Relaxed surfaces of PtTe2Ba3 (Fddd)

Miller indices refer to the conventional cell with roughly a = 13.7 Å, b = 9.7 Å, c = 29.1 Å. A slab's termination, or an adsorbate's site, needn't be the most stable one. Unless it was free, the lattice is the bulk crystal's, which may come from another functional.

A (100) slab with H added as an adsorbate (Ba24HPt8Te16, net moment 1 μB), relaxed in r2SCAN with the first 36 atoms held:
49
Lattice="9.678 0 0 -4.839 14.5083 0 0 0 26.3004" pbc="T T F"
Te 3.609 10.835 6.62
Te -1.189 10.928 6.62
Te 3.636 1.282 6.708
Te 3.622 5.972 6.708
Ba 6.138 8.364 6.763
Ba -3.719 13.398 6.763
Ba 1.024 3.613 6.854
Ba 6.234 3.641 6.854
Pt 8.448 1.239 6.977
Pt -1.19 6.015 6.977
Ba 1.133 8.351 6.99
Ba 1.286 13.412 6.99
Ba 8.394 1.127 10.085
Ba -1.136 6.128 10.085
Ba -1.032 10.885 10.104
Ba 3.452 10.877 10.104
Te 1.232 3.568 10.237
Te 6.027 3.686 10.237
Pt 1.222 8.463 10.165
Te 6.043 8.529 10.178
Te -3.624 13.233 10.178
Pt 1.197 13.299 10.165
Ba 3.719 1.103 10.253
Ba 3.54 6.152 10.253
Ba 1.299 8.357 13.548
Ba 1.12 13.406 13.548
Pt 3.642 1.209 13.636
Te 8.463 1.275 13.622
Te -1.204 5.979 13.622
Pt 3.617 6.045 13.636
Te -1.188 10.822 13.563
Te 3.607 10.941 13.563
Ba 1.387 3.631 13.696
Ba 5.871 3.623 13.696
Ba 5.975 8.381 13.715
Ba -3.555 13.382 13.715
Ba 3.549 1.102 16.807
Ba 3.713 6.137 16.848
Pt -3.604 13.285 16.828
Ba 8.57 1.116 17.036
Pt 6.038 8.512 16.957
Ba -1.359 10.905 16.965
Ba 3.79 10.936 16.963
Ba -1.283 6.114 17.073
Te 1.225 8.536 17.084
Te 1.207 13.247 17.094
Te 6.035 3.556 17.16
Te 1.24 3.671 17.19
H 6.004 7.432 18.167

A (100) slab with H added as an adsorbate (Ba24HPt8Te16, net moment 1 μB), relaxed in r2SCAN with the first 36 atoms held:
49
Lattice="9.678 0 0 -4.839 14.5083 0 0 0 26.3004" pbc="T T F"
Te 3.609 10.835 6.62
Te -1.189 10.928 6.62
Te 3.636 1.282 6.708
Te 3.622 5.972 6.708
Ba 6.138 8.364 6.763
Ba -3.719 13.398 6.763
Ba 1.024 3.613 6.854
Ba 6.234 3.641 6.854
Pt 8.448 1.239 6.977
Pt -1.19 6.015 6.977
Ba 1.133 8.351 6.99
Ba 1.286 13.412 6.99
Ba 8.394 1.127 10.085
Ba -1.136 6.128 10.085
Ba -1.032 10.885 10.104
Ba 3.452 10.877 10.104
Te 1.232 3.568 10.237
Te 6.027 3.686 10.237
Pt 1.222 8.463 10.165
Te 6.043 8.529 10.178
Te -3.624 13.233 10.178
Pt 1.197 13.299 10.165
Ba 3.719 1.103 10.253
Ba 3.54 6.152 10.253
Ba 1.299 8.357 13.548
Ba 1.12 13.406 13.548
Pt 3.642 1.209 13.636
Te 8.463 1.275 13.622
Te -1.204 5.979 13.622
Pt 3.617 6.045 13.636
Te -1.188 10.822 13.563
Te 3.607 10.941 13.563
Ba 1.387 3.631 13.696
Ba 5.871 3.623 13.696
Ba 5.975 8.381 13.715
Ba -3.555 13.382 13.715
H 3.638 2.432 14.709
Ba 3.697 6.145 16.797
Pt 6.016 8.499 16.82
Pt -3.602 13.289 16.834
Ba -1.402 10.861 16.941
Ba 3.811 10.89 16.947
Ba 3.523 1.101 17.015
Ba 8.545 1.12 17.035
Ba -1.31 6.153 17.038
Te 1.216 8.539 17.095
Te 1.191 13.232 17.097
Te 6.031 3.584 17.216
Te 1.201 3.683 17.211

A (100) slab with H added as an adsorbate (Ba24HPt8Te16, net moment 1 μB), relaxed in r2SCAN with the first 36 atoms held:
49
Lattice="9.678 0 0 -4.839 14.5083 0 0 0 26.3004" pbc="T T F"
Te 3.609 10.835 6.62
Te -1.189 10.928 6.62
Te 3.636 1.282 6.708
Te 3.622 5.972 6.708
Ba 6.138 8.364 6.763
Ba -3.719 13.398 6.763
Ba 1.024 3.613 6.854
Ba 6.234 3.641 6.854
Pt 8.448 1.239 6.977
Pt -1.19 6.015 6.977
Ba 1.133 8.351 6.99
Ba 1.286 13.412 6.99
Ba 8.394 1.127 10.085
Ba -1.136 6.128 10.085
Ba -1.032 10.885 10.104
Ba 3.452 10.877 10.104
Te 1.232 3.568 10.237
Te 6.027 3.686 10.237
Pt 1.222 8.463 10.165
Te 6.043 8.529 10.178
Te -3.624 13.233 10.178
Pt 1.197 13.299 10.165
Ba 3.719 1.103 10.253
Ba 3.54 6.152 10.253
Ba 1.299 8.357 13.548
Ba 1.12 13.406 13.548
Pt 3.642 1.209 13.636
Te 8.463 1.275 13.622
Te -1.204 5.979 13.622
Pt 3.617 6.045 13.636
Te -1.188 10.822 13.563
Te 3.607 10.941 13.563
Ba 1.387 3.631 13.696
Ba 5.871 3.623 13.696
Ba 5.975 8.381 13.715
Ba -3.555 13.382 13.715
H 2.36 6.045 14.671
Ba 3.551 1.097 16.808
Pt 6.013 8.481 16.833
Pt -3.609 13.267 16.824
Ba -1.396 10.874 16.95
Ba 3.811 10.9 16.945
Ba 8.557 1.11 17.038
Ba -1.282 6.139 17.029
Ba 3.708 6.176 16.997
Te 1.211 8.556 17.134
Te 1.201 13.23 17.091
Te 6.026 3.589 17.184
Te 1.23 3.659 17.215

A (100) slab with H added as an adsorbate (Ba24HPt8Te16, net moment 1 μB), relaxed in r2SCAN with the first 36 atoms held:
49
Lattice="9.678 0 0 -4.839 14.5083 0 0 0 26.3004" pbc="T T F"
Te 3.609 10.835 6.62
Te -1.189 10.928 6.62
Te 3.636 1.282 6.708
Te 3.622 5.972 6.708
Ba 6.138 8.364 6.763
Ba -3.719 13.398 6.763
Ba 1.024 3.613 6.854
Ba 6.234 3.641 6.854
Pt 8.448 1.239 6.977
Pt -1.19 6.015 6.977
Ba 1.133 8.351 6.99
Ba 1.286 13.412 6.99
Ba 8.394 1.127 10.085
Ba -1.136 6.128 10.085
Ba -1.032 10.885 10.104
Ba 3.452 10.877 10.104
Te 1.232 3.568 10.237
Te 6.027 3.686 10.237
Pt 1.222 8.463 10.165
Te 6.043 8.529 10.178
Te -3.624 13.233 10.178
Pt 1.197 13.299 10.165
Ba 3.719 1.103 10.253
Ba 3.54 6.152 10.253
Ba 1.299 8.357 13.548
Ba 1.12 13.406 13.548
Pt 3.642 1.209 13.636
Te 8.463 1.275 13.622
Te -1.204 5.979 13.622
Pt 3.617 6.045 13.636
Te -1.188 10.822 13.563
Te 3.607 10.941 13.563
Ba 1.387 3.631 13.696
Ba 5.871 3.623 13.696
Ba 5.975 8.381 13.715
Ba -3.555 13.382 13.715
H -3.628 11.94 16.003
Ba 3.566 1.137 16.825
Ba 3.718 6.155 16.809
Pt 6.025 8.443 16.831
Ba -1.318 6.142 17.035
Ba -1.345 10.814 16.972
Ba 3.759 10.845 16.974
Pt -3.612 13.254 16.96
Ba 8.524 1.165 17.065
Te 1.215 8.496 17.098
Te 1.198 13.23 17.093
Te 6.021 3.587 17.192
Te 1.226 3.696 17.167
